Relaxed surfaces of ZnMg5Sn6Sb12 (P1)

Miller indices refer to the conventional cell with roughly a = 19.6 Å, b = 6.5 Å, c = 7.9 Å, alpha = 114.3°, beta = 114.3°, gamma = 90.0°. A slab's termination, or an adsorbate's site, needn't be the most stable one. Unless it was free, the lattice is the bulk crystal's, which may come from another functional.

A (31-2) slab (15 Mg, 36 Sb, 18 Sn and 3 Zn atoms), relaxed in r2SCAN with the first 24 atoms held:
72
Lattice="12.1518 0 0 3.3464 18.0286 0 0 0 22.968" pbc="T T F"
Sn 7.016 0.991 10.908
Sn 11.326 2.516 10.939
Mg 3.507 4.046 10.921
Mg 7.819 5.563 10.953
Sn 12.146 7.062 10.964
Sn 4.319 8.586 10.97
Mg 8.645 10.108 10.995
Mg 12.978 11.607 10.981
Sn 5.145 13.159 11.021
Sn 9.497 14.622 10.984
Zn 13.828 16.074 10.978
Mg 6.013 17.564 10.96
Sb 8.709 3.048 11.848
Sb 3.352 17.974 11.817
Sb 4.411 1.545 11.865
Sb 0.907 4.544 11.891
Sb 5.215 6.072 11.888
Sb 9.529 7.587 11.895
Sb 1.712 9.098 11.921
Sb 6.029 10.625 11.919
Sb 10.385 12.115 11.938
Sb 14.645 13.704 11.89
Sb 11.363 16.551 11.884
Sb 6.911 15.132 12.06
Sn 6.015 3.531 6.698
Sn 11.058 9.481 6.72
Sn 1.819 1.898 6.802
Sn 6.919 7.898 6.845
Sn 4.373 15.454 6.851
Mg 9.554 0.519 7.831
Mg 10.316 5.057 7.846
Mg 7.863 12.358 7.807
Mg 2.608 6.328 7.924
Mg 3.374 11.02 7.854
Sn 12.158 14.064 7.904
Zn 8.505 17.206 7.898
Sb 6.876 1.102 8.061
Sb 11.431 2.514 8.089
Sb 12.109 7.173 8.121
Sb 4.381 8.483 8.133
Sb 12.786 11.384 8.129
Sb 9.413 14.7 8.093
Sb 3.552 3.743 8.182
Sb 7.616 5.422 8.195
Sb 8.629 9.799 8.198
Sb 5.194 13.067 8.206
Sb 5.95 17.458 8.186
Sb 14.039 16.044 8.257
Sb 4.762 0.235 14.457
Sn 11.843 0.813 14.506
Sb 9.087 1.8 14.492
Mg 12.316 5.398 14.546
Sn 4.757 7.036 14.473
Sb 1.961 7.839 14.538
Mg 10.94 17.332 14.534
Sn 9.457 8.318 14.639
Sb 6.613 9.287 14.635
Sn 10.122 12.986 14.612
Sb 7.327 14.046 14.673
Sn 14.429 14.293 14.774
Mg 5.397 11.872 14.894
Zn 6.135 16.515 14.947
Sn 3.858 2.831 15.066
Mg 8.321 4.442 15.322
Mg 13.354 10.431 15.521
Sb 1.195 2.941 15.74
Sb 11.821 14.921 15.799
Sb 10.519 10.565 16.034
Sb 3.72 16.493 15.966
Sb 5.542 4.823 16.124
Sb 10.203 6.209 16.289
Sb 3.143 12.198 16.394

A (-311) slab (15 Mg, 36 Sb, 18 Sn and 3 Zn atoms), relaxed in r2SCAN with the first 24 atoms held:
72
Lattice="12.152 0 0 3.3422 18.0294 0 0 0 22.9486" pbc="T T F"
Sn 11.241 9.556 10.947
Mg 3.4 11.079 10.932
Mg 7.741 12.578 10.941
Sn 12.048 14.132 10.908
Sn 4.243 15.595 10.949
Mg 9.564 0.51 10.976
Sn 1.772 1.963 11.02
Sn 6.084 3.487 10.987
Mg 10.435 5.015 10.992
Mg 2.592 6.531 10.963
Sn 6.91 8.032 10.957
Zn 8.566 17.049 10.961
Sb 6.913 15.137 11.816
Sb 4.411 1.382 11.901
Sb 8.697 3.003 11.939
Sb 0.899 4.495 11.915
Sb 5.181 6.004 11.921
Sb 9.525 7.526 11.898
Sb 1.703 9.037 11.879
Sb 6.008 10.554 11.874
Sb 10.35 12.077 11.858
Sb 14.65 13.577 11.879
Sb 11.042 16.619 11.853
Sb 12.135 0.012 12.04
Sn 12.156 7.084 6.815
Sn 5.128 13.175 6.786
Sn 7 1.011 6.871
Sn 11.296 2.612 6.966
Sn 4.29 8.663 6.972
Sn 9.45 14.742 7.053
Mg 7.89 5.511 7.844
Mg 8.555 10.247 7.814
Mg 13.032 11.589 7.808
Mg 3.432 4.206 7.861
Zn 13.725 16.281 7.927
Mg 6.008 17.543 7.866
Sb 6.834 8.087 8.119
Sb 11.205 9.513 8.115
Sb 3.564 11.166 8.135
Sb 12.069 14.226 8.078
Sb 4.085 15.556 8.12
Sb 9.559 0.669 8.218
Sb 1.671 2.084 8.19
Sb 6.073 3.442 8.154
Sb 10.564 5.101 8.192
Sb 2.533 6.769 8.204
Sb 7.664 12.811 8.181
Sb 8.692 17.166 8.318
Sn 5.924 15.329 14.436
Sn 7.712 3.228 14.523
Sn 12.879 9.294 14.469
Sb 11.465 11.874 14.508
Sn 12.108 4.553 14.635
Sb 6.299 5.809 14.57
Sb 10.82 7.228 14.644
Sn 5.109 10.581 14.608
Sb 3.885 13.263 14.627
Sn 10.239 16.614 14.614
Sb 5.587 1.233 14.659
Mg 13.278 14.168 14.68
Sb 4.401 17.856 14.67
Mg 8.065 8.12 14.782
Mg 2.842 2.104 14.999
Zn 10.598 0.31 15.406
Mg 8.761 12.29 15.418
Mg 3.595 6.286 15.478
Sb 10.167 2.887 15.996
Sb 3.108 9.078 16.023
Sb 8.273 15.061 16.022
Sb 12.499 16.356 16.252
Sb 7.212 10.21 16.408
Sb 1.997 4.266 16.524
